Relaxed structures from a DFT study of O on Se's site beside O on Se's site across the layer in free-standing monolayer 2H-WSe2

They can include metastable forms and reference structures, such as a clean host or a free molecule. Learned potentials proposed many of the starting structures, and made any amorphous part.

A slab (O2Se70W36), relaxed in rev-vdW-DF2:
108
Lattice="19.8263 0 0 -9.9132 17.1701 0 0 0 19" pbc="T T F"
Se 3.214 1.924 7.824
Se 6.58 1.912 7.819
Se 9.915 1.911 7.822
Se 13.248 1.912 7.825
Se 16.612 1.924 7.829
Se -1.623 4.682 7.826
Se 1.621 4.683 7.824
Se 4.941 4.76 7.815
Se 8.256 4.767 7.818
Se 11.572 4.766 7.821
Se 14.886 4.759 7.82
Se -3.294 7.602 7.821
Se 0 7.6 7.816
Se 3.293 7.603 7.819
Se 6.604 7.628 7.818
Se 9.914 7.631 7.819
Se 13.223 7.627 7.82
Se -4.96 10.491 7.822
Se -1.653 10.482 7.821
Se 1.653 10.483 7.821
Se 4.96 10.493 7.822
Se 8.261 10.5 7.82
Se 11.564 10.499 7.82
Se -6.628 13.378 7.822
Se -3.314 13.359 7.821
Se 0.001 13.355 7.821
Se 3.315 13.36 7.824
Se 6.628 13.379 7.824
Se 9.912 13.374 7.82
Se -4.984 16.231 7.817
Se -1.66 16.222 7.821
Se 1.662 16.223 7.824
Se 4.984 16.232 7.822
Se -8.322 16.286 7.826
Se 8.32 16.286 7.829
O -0.001 1.907 8.323
W 3.271 0.019 9.499
W 6.588 0.005 9.498
W 9.913 0.003 9.5
W 13.239 0.005 9.503
W 16.555 0.019 9.504
W 0 0.199 9.502
W -1.479 2.762 9.501
W 1.48 2.762 9.498
W 4.914 2.861 9.497
W 8.247 2.859 9.498
W 11.579 2.86 9.501
W 14.913 2.861 9.503
W -3.282 5.686 9.501
W 0 5.685 9.498
W 3.282 5.686 9.497
W 6.598 5.717 9.497
W 9.913 5.721 9.499
W 13.228 5.717 9.501
W -4.948 8.574 9.499
W -1.646 8.564 9.498
W 1.646 8.564 9.497
W 4.948 8.574 9.497
W 8.259 8.586 9.498
W 11.567 8.586 9.499
W -3.307 11.445 9.498
W 0 11.441 9.498
W 3.307 11.445 9.499
W -6.614 11.46 9.499
W 6.614 11.46 9.5
W 9.913 11.459 9.5
W -8.283 14.346 9.501
W -4.972 14.324 9.498
W -1.657 14.311 9.498
W 1.657 14.311 9.5
W 4.972 14.324 9.503
W 8.283 14.346 9.502
O 0.001 1.908 10.678
Se 3.215 1.925 11.172
Se 6.579 1.912 11.175
Se 9.912 1.911 11.176
Se 13.247 1.913 11.18
Se 16.613 1.925 11.177
Se -1.621 4.684 11.174
Se 1.622 4.683 11.171
Se 4.941 4.76 11.178
Se 8.254 4.767 11.177
Se 11.57 4.767 11.179
Se 14.886 4.761 11.183
Se -3.293 7.604 11.177
Se 0 7.601 11.179
Se 3.293 7.603 11.175
Se 6.603 7.627 11.177
Se 9.913 7.631 11.178
Se 13.223 7.628 11.179
Se -4.959 10.492 11.176
Se -1.653 10.482 11.175
Se 1.652 10.481 11.175
Se 4.959 10.49 11.176
Se 8.261 10.498 11.179
Se 11.565 10.499 11.179
Se -6.627 13.378 11.177
Se -3.314 13.359 11.175
Se -0.001 13.354 11.177
Se 3.313 13.358 11.178
Se 6.628 13.377 11.18
Se 9.914 13.373 11.183
Se -4.983 16.232 11.18
Se -1.662 16.222 11.175
Se 1.66 16.222 11.178
Se 4.983 16.231 11.185
Se -8.319 16.286 11.174
Se 8.321 16.286 11.177
